Relaxed structures: P-43m Cu3NbSe4(100) on P4mm BaTiO3(100)

2 cells of Cu3NbSe4(100) on 4 of BaTiO3(100), with [011] along [010]; the film is strained by +1.6% and +0.0% in the plane and −0.1% along its normal. The learned potential PET-MAD placed the film on the substrate, for up to three pairs of terminations. DFT then relaxed up to 6 Å on each side of the interface, with the rest of the substrate held and the rest of the film rigid, and the same atoms of each slab alone.

The interface (20 Ba, 24 Cu, 8 Nb, 60 O, 32 Se and 20 Ti atoms), relaxed in r2SCAN+rVV10:
164
Lattice="7.9523 0 0 0 8.0758 0 0 0 56" pbc="T T F"
O 0.096 1.929 7.162
O 4.073 1.929 7.162
O 2.035 3.887 7.184
O 6.011 3.887 7.184
O 0.096 5.967 7.162
O 4.073 5.967 7.162
O 2.035 7.925 7.184
O 6.011 7.925 7.184
Ti 1.912 2.096 7.294
Ti 5.888 2.096 7.294
Ti 1.912 6.134 7.294
Ti 5.888 6.134 7.294
Ba 3.957 0.009 9.095
Ba 7.934 0.009 9.095
Ba 3.957 4.047 9.095
Ba 7.934 4.047 9.095
O 2.011 1.966 9.174
O 5.987 1.966 9.174
O 2.011 6.004 9.174
O 5.987 6.004 9.174
O 0.048 1.962 11.162
O 4.024 1.962 11.162
Ti 1.919 2.101 11.18
Ti 5.895 2.101 11.18
O 2.007 3.935 11.164
O 5.984 3.935 11.164
O 0.048 6 11.162
O 4.024 6 11.162
Ti 1.919 6.139 11.18
Ti 5.895 6.139 11.18
O 2.007 7.973 11.164
O 5.984 7.973 11.164
Ba 0 0.013 13.148
Ba 3.976 0.013 13.148
O 1.988 1.974 13.148
O 5.964 1.974 13.148
Ba 0 4.051 13.148
Ba 3.976 4.051 13.148
O 1.988 6.012 13.148
O 5.964 6.012 13.148
O 0 1.974 15.136
O 3.976 1.974 15.136
Ti 1.988 2.087 15.136
Ti 5.964 2.087 15.136
O 1.988 3.953 15.136
O 5.964 3.953 15.136
O 0 6.012 15.136
O 3.976 6.012 15.136
Ti 1.988 6.125 15.136
Ti 5.964 6.125 15.136
O 1.988 7.991 15.136
O 5.964 7.991 15.136
Ba 0 0.013 17.124
Ba 3.976 0.013 17.124
O 1.988 1.974 17.124
O 5.964 1.974 17.124
Ba 0 4.051 17.124
Ba 3.976 4.051 17.124
O 1.988 6.012 17.124
O 5.964 6.012 17.124
O 0 1.974 19.112
O 3.976 1.974 19.112
Ti 1.988 2.087 19.112
Ti 5.964 2.087 19.112
O 1.988 3.953 19.112
O 5.964 3.953 19.112
O 0 6.012 19.112
O 3.976 6.012 19.112
Ti 1.988 6.125 19.112
Ti 5.964 6.125 19.112
O 1.988 7.991 19.112
O 5.964 7.991 19.112
O 1.987 1.98 21.136
O 5.963 1.972 21.074
Ba 3.99 4.059 21.084
Ba 7.941 4.059 21.084
O 1.987 6.008 21.073
O 5.963 6.01 21.07
Ba 3.989 8.073 21.083
Ba 7.941 8.073 21.083
O 0.013 1.978 23.131
O 3.955 1.978 23.131
Ti 1.994 2.067 23.055
O 1.986 3.944 23.138
O 5.963 3.971 23.108
O 3.972 6.024 23.092
O 7.951 6.024 23.092
Ti 1.992 6.12 23.146
Ti 5.969 6.104 23.121
O 1.987 8.027 23.142
O 5.963 8.014 23.103
Ti 5.971 2.061 23.152
O 5.962 1.966 25.006
Ba 4.006 4.084 25.028
Ba 7.925 4.084 25.028
O 1.986 5.999 24.994
O 5.963 6.013 24.983
Ba 4.013 8.051 25.033
Ba 7.919 8.05 25.033
O 1.986 1.97 25.144
Cu 1.987 2.02 26.968
Se 3.989 2.045 28.223
Se 7.934 2.044 28.221
Se 0.053 6.084 28.192
Se 3.915 6.084 28.192
Nb 5.96 6.085 29.509
Nb 1.985 2.048 29.647
Cu 0.027 4.108 29.602
Cu 3.941 4.109 29.603
Cu 0.028 8.06 29.604
Cu 3.941 8.059 29.604
Se 1.985 0.034 31.04
Se 1.983 4.062 31.039
Se 5.961 4.095 30.96
Se 5.96 8.073 30.961
Cu 1.984 2.049 32.414
Cu 5.961 6.084 32.355
Se 7.94 2.043 33.779
Se 3.982 2.053 33.778
Se 0.006 6.091 33.778
Se 3.964 6.08 33.779
Cu 3.975 0.028 35.17
Cu 7.945 0.028 35.184
Nb 1.985 2.044 35.189
Cu 3.969 4.066 35.184
Cu 7.951 4.066 35.17
Nb 5.961 6.082 35.189
Se 1.988 0.041 36.595
Se 5.952 0.011 36.597
Se 1.976 4.049 36.597
Se 5.964 4.079 36.595
Cu 1.982 2.045 37.994
Cu 5.958 6.083 37.994
Se 7.94 2.043 39.394
Se 3.982 2.053 39.392
Se 0.006 6.091 39.392
Se 3.964 6.08 39.394
Cu 3.975 0.028 40.785
Cu 7.945 0.028 40.799
Nb 1.985 2.044 40.804
Cu 3.969 4.066 40.799
Cu 7.951 4.066 40.785
Nb 5.961 6.082 40.804
Se 1.988 0.041 42.21
Se 5.952 0.011 42.212
Se 1.976 4.049 42.212
Se 5.964 4.079 42.21
Cu 1.982 2.045 43.609
Cu 5.958 6.083 43.609
Se 0 2.044 45.034
Se 3.97 2.042 45.029
Se 0.012 6.082 44.963
Se 3.957 6.079 44.967
Nb 5.963 6.081 46.346
Cu 0.044 4.091 46.377
Cu 3.935 4.084 46.381
Cu 0.043 8.074 46.383
Cu 3.93 8.075 46.376
Nb 1.987 2.043 46.488
Se 1.986 0.011 47.806
Se 5.958 0.042 47.783
Se 5.964 4.048 47.789
Se 1.986 4.075 47.804
Cu 5.945 6.084 48.923

The strained slab of P-43m Cu3NbSe4(100) alone (24 Cu, 8 Nb and 32 Se atoms), relaxed in r2SCAN+rVV10:
64
Lattice="7.9523 0 0 0 8.0758 0 0 0 35.84" pbc="T T F"
Cu 1.979 2.033 6.997
Se 4.007 2.041 8.126
Se 7.906 2.039 8.128
Se 0.037 6.08 8.109
Se 3.925 6.08 8.108
Nb 5.957 6.079 9.424
Cu 0.029 4.107 9.51
Cu 3.932 4.108 9.51
Cu 0.03 8.05 9.514
Cu 3.933 8.051 9.511
Nb 1.981 2.042 9.579
Se 5.957 0.001 10.878
Se 5.957 4.082 10.876
Se 1.983 0.028 10.957
Se 1.981 4.057 10.955
Cu 1.983 2.044 12.326
Cu 5.959 6.079 12.272
Se 3.98 2.049 13.694
Se 7.938 2.038 13.695
Se 0.004 6.087 13.694
Se 3.962 6.076 13.695
Cu 3.974 0.024 15.086
Cu 7.944 0.024 15.1
Nb 1.984 2.04 15.105
Cu 3.968 4.062 15.1
Cu 7.95 4.061 15.086
Nb 5.96 6.078 15.105
Se 1.987 0.036 16.511
Se 5.951 0.006 16.513
Se 1.975 4.044 16.513
Se 5.963 4.074 16.511
Cu 1.981 2.041 17.91
Cu 5.957 6.079 17.91
Se 3.98 2.049 19.308
Se 7.938 2.038 19.31
Se 0.004 6.087 19.308
Se 3.962 6.076 19.31
Cu 3.974 0.024 20.701
Cu 7.944 0.024 20.715
Nb 1.984 2.04 20.72
Cu 3.968 4.062 20.715
Cu 7.95 4.061 20.701
Nb 5.96 6.078 20.72
Se 1.987 0.036 22.126
Se 5.951 0.006 22.128
Se 1.975 4.044 22.128
Se 5.963 4.074 22.126
Cu 1.981 2.041 23.525
Cu 5.957 6.079 23.525
Se 3.968 2.037 24.945
Se 0.011 6.077 24.879
Se 3.955 6.075 24.883
Se 7.951 2.039 24.95
Cu 0.042 4.086 26.294
Cu 3.934 4.079 26.297
Nb 5.961 6.076 26.262
Cu 0.041 8.07 26.299
Cu 3.929 8.07 26.292
Nb 1.985 2.039 26.404
Se 1.985 0.006 27.722
Se 5.957 0.037 27.7
Se 5.963 4.044 27.705
Se 1.984 4.071 27.72
Cu 5.944 6.08 28.839

The interface (20 Ba, 24 Cu, 8 Nb, 60 O, 32 Se and 20 Ti atoms), relaxed in r2SCAN+rVV10:
164
Lattice="7.9523 0 0 0 8.0758 0 0 0 56" pbc="T T F"
Ba 0.01 0.02 7.333
Ba 3.986 0.02 7.333
O 1.981 1.968 7.288
O 5.957 1.968 7.288
Ba 0.01 4.058 7.333
Ba 3.986 4.058 7.333
O 1.981 6.006 7.288
O 5.957 6.006 7.288
O 3.968 1.98 9.199
O 7.944 1.98 9.199
Ti 2.004 2.074 9.181
Ti 5.98 2.074 9.181
O 1.986 3.969 9.191
O 5.962 3.969 9.191
O 3.968 6.018 9.199
O 7.944 6.018 9.199
Ti 2.004 6.112 9.181
Ti 5.98 6.112 9.181
O 1.986 8.007 9.191
O 5.962 8.007 9.191
Ba 0.004 0.014 11.239
Ba 3.98 0.014 11.239
O 1.986 1.972 11.228
O 5.962 1.972 11.228
Ba 0.004 4.052 11.239
Ba 3.98 4.052 11.239
O 1.986 6.01 11.228
O 5.962 6.01 11.228
O 0 1.974 13.199
O 3.976 1.974 13.199
Ti 1.988 2.087 13.199
Ti 5.964 2.087 13.199
O 1.988 3.953 13.199
O 5.964 3.953 13.199
O 0 6.012 13.199
O 3.976 6.012 13.199
Ti 1.988 6.125 13.199
Ti 5.964 6.125 13.199
O 1.988 7.991 13.199
O 5.964 7.991 13.199
Ba 0 0.013 15.187
Ba 3.976 0.013 15.187
O 1.988 1.974 15.187
O 5.964 1.974 15.187
Ba 0 4.051 15.187
Ba 3.976 4.051 15.187
O 1.988 6.012 15.187
O 5.964 6.012 15.187
O 0 1.974 17.175
O 3.976 1.974 17.175
Ti 1.988 2.087 17.175
Ti 5.964 2.087 17.175
O 1.988 3.953 17.175
O 5.964 3.953 17.175
O 0 6.012 17.175
O 3.976 6.012 17.175
Ti 1.988 6.125 17.175
Ti 5.964 6.125 17.175
O 1.988 7.991 17.175
O 5.964 7.991 17.175
Ba 0 0.013 19.163
Ba 3.976 0.013 19.163
O 1.988 1.974 19.163
O 5.964 1.974 19.163
Ba 0 4.051 19.163
Ba 3.976 4.051 19.163
O 1.988 6.012 19.163
O 5.964 6.012 19.163
O 4.012 1.968 21.147
Ti 1.941 2.099 21.145
Ti 5.904 2.098 21.147
O 2.003 3.942 21.147
O 5.975 3.941 21.146
O 0.04 6.01 21.138
Ti 1.926 6.138 21.126
Ti 5.904 6.139 21.127
O 2.004 7.979 21.148
O 5.976 7.981 21.146
O 0.041 1.971 21.15
O 4.016 6.009 21.154
O 2.018 1.969 23.148
O 5.98 1.969 23.145
O 1.98 6.001 23.131
O 6 6.002 23.127
Ba 3.967 0.018 23.228
Ba 7.947 0.051 23.183
Ba 3.958 4.034 23.204
Ba 7.934 4.016 23.183
O 3.993 5.963 25.043
Ti 1.908 6.136 24.999
Ti 6.057 6.141 24.995
O 4.058 1.944 25.135
O 0.077 1.952 25.105
Ti 1.888 2.126 25.078
Ti 5.874 2.126 25.076
O 2.003 3.917 25.125
O 5.979 3.915 25.119
O 0.012 5.963 25.102
O 1.99 7.907 25.118
O 6.002 7.911 25.111
Cu 4.002 5.85 26.875
Se 2.115 1.842 27.992
Se 5.937 1.842 27.989
Se 1.995 5.869 28.078
Se 6.023 5.87 28.064
Nb 0.047 1.843 29.287
Cu 2.075 3.803 29.406
Cu 5.965 3.805 29.399
Cu 2.071 7.944 29.391
Cu 5.966 7.944 29.386
Nb 4.016 5.875 29.496
Se 0.042 7.935 30.745
Se 0.042 3.822 30.754
Se 4.022 3.853 30.87
Se 4.02 7.906 30.858
Cu 0.044 1.84 32.154
Cu 4.022 5.885 32.236
Se 2.042 1.849 33.589
Se 6 1.838 33.59
Se 2.024 5.876 33.59
Se 6.019 5.887 33.589
Nb 0.046 1.84 35
Cu 2.03 3.862 34.995
Cu 6.012 3.861 34.981
Nb 4.022 5.878 35
Cu 2.036 7.899 34.981
Cu 6.006 7.9 34.995
Se 0.037 3.844 36.408
Se 4.025 3.874 36.406
Se 0.049 7.912 36.406
Se 4.013 7.882 36.408
Cu 0.043 1.841 37.805
Cu 4.019 5.878 37.805
Se 2.042 1.849 39.203
Se 6 1.838 39.205
Se 2.024 5.876 39.205
Se 6.019 5.887 39.203
Nb 0.046 1.84 40.615
Cu 2.03 3.862 40.61
Cu 6.012 3.861 40.596
Nb 4.022 5.878 40.615
Cu 2.036 7.899 40.596
Cu 6.006 7.9 40.61
Se 0.037 3.844 42.023
Se 4.025 3.874 42.021
Se 0.049 7.912 42.021
Se 4.013 7.882 42.023
Cu 0.043 1.841 43.42
Cu 4.019 5.878 43.42
Se 2.049 1.839 44.774
Se 5.994 1.837 44.778
Se 2.037 5.877 44.845
Se 6.007 5.875 44.84
Nb 0.047 1.838 46.157
Cu 2.08 3.832 46.194
Cu 5.967 3.832 46.187
Cu 2.081 7.924 46.188
Cu 5.972 7.917 46.192
Nb 4.024 5.877 46.299
Se 4.023 3.844 47.617
Se 0.043 3.875 47.594
Se 0.049 7.882 47.6
Se 4.022 7.909 47.615
Cu 0.03 1.842 48.734
